Relaxed structures: Pd(001) on CuAlO2(01−12) (delafossite structure)

The metal film is strained to fit the substrate, and the learned potential PET-MAD placed it. DFT then relaxed the substrate's upper half and the film's two nearest planes, with the rest of the film rigid.

The substrate's slab alone (16 Al, 16 Cu and 32 O atoms), relaxed in r2SCAN+rVV10:
64
Lattice="5.6711 5.8723 0 -5.6711 5.8723 0 0 0 27.1018" pbc="T T F"
O -2.836 3.139 5.5
O -0.001 3.139 5.5
O 2.835 3.139 5.5
O -0.001 9.011 5.5
Cu 0 1.36 6.016
Cu -2.836 7.232 6.016
Cu 0 7.232 6.016
Cu 2.835 7.232 6.016
Al -1.418 4.103 6.074
Al 1.417 4.103 6.074
Al -1.418 9.975 6.074
Al 1.417 9.975 6.074
O -2.836 5.404 6.423
O 0 5.404 6.423
O 2.835 5.404 6.423
O 0 11.276 6.423
O -1.418 3.844 7.895
O 1.417 3.844 7.895
O -1.418 9.716 7.895
O 1.417 9.716 7.895
Al -2.836 5.018 8.34
Al 0 5.018 8.34
Al 2.835 5.018 8.34
Al 0 10.89 8.34
Cu -1.418 2.053 8.383
Cu 1.418 2.053 8.383
Cu -1.418 7.926 8.383
Cu 1.418 7.926 8.383
O -4.253 6.143 8.871
O -1.418 6.143 8.871
O 1.418 6.143 8.871
O 4.253 6.143 8.871
O -2.836 4.543 10.214
O 0 4.543 10.214
O 2.835 4.543 10.214
O 0 10.415 10.214
Cu 0 2.759 10.691
Al -4.254 5.666 10.732
Al -1.418 5.666 10.732
Al 1.417 5.666 10.732
Al 4.253 5.666 10.732
Cu -2.836 8.632 10.691
Cu 0 8.631 10.691
Cu 2.835 8.631 10.691
O 0 0.969 11.174
O -2.836 6.841 11.174
O 0 6.841 11.174
O 2.835 6.841 11.174
O -4.254 5.286 12.651
O -1.418 5.286 12.651
O 1.417 5.286 12.651
O 4.253 5.286 12.651
Al 0 0.713 12.997
Al -2.836 6.585 12.997
Al 0 6.585 12.997
Al 2.835 6.585 12.997
Cu -1.418 3.457 13.057
Cu 1.417 3.457 13.057
Cu -1.418 9.329 13.057
Cu 1.417 9.329 13.057
O -1.418 1.678 13.57
O 1.417 1.678 13.57
O -1.418 7.55 13.57
O 1.417 7.55 13.57

The strained film alone (36 Pd atoms), relaxed in r2SCAN+rVV10:
36
Lattice="5.6711 5.8723 0 -5.6711 5.8723 0 0 0 27.1018" pbc="T T F"
Pd 0.828 2.848 15.667
Pd -1.062 4.805 15.667
Pd 2.719 4.805 15.667
Pd -2.952 6.763 15.667
Pd 0.828 6.763 15.667
Pd 4.609 6.762 15.667
Pd -1.062 8.72 15.667
Pd 2.719 8.72 15.667
Pd 0.828 10.677 15.667
Pd 0.829 0.891 17.623
Pd -1.061 2.848 17.623
Pd 2.72 2.848 17.623
Pd -2.952 4.806 17.623
Pd 0.829 4.806 17.623
Pd 4.61 4.806 17.623
Pd -1.061 6.763 17.623
Pd 2.72 6.763 17.623
Pd 0.829 8.72 17.623
Pd 0.83 2.85 19.593
Pd -1.06 4.807 19.593
Pd 2.721 4.807 19.593
Pd -2.95 6.764 19.593
Pd 0.83 6.764 19.593
Pd 4.611 6.764 19.593
Pd -1.06 8.722 19.593
Pd 2.721 8.722 19.593
Pd 0.83 10.679 19.593
Pd 0.83 0.892 21.539
Pd -1.06 2.85 21.539
Pd 2.721 2.85 21.539
Pd -2.95 4.807 21.539
Pd 0.83 4.807 21.539
Pd 4.611 4.807 21.539
Pd -1.06 6.764 21.539
Pd 2.721 6.764 21.539
Pd 0.83 8.722 21.539
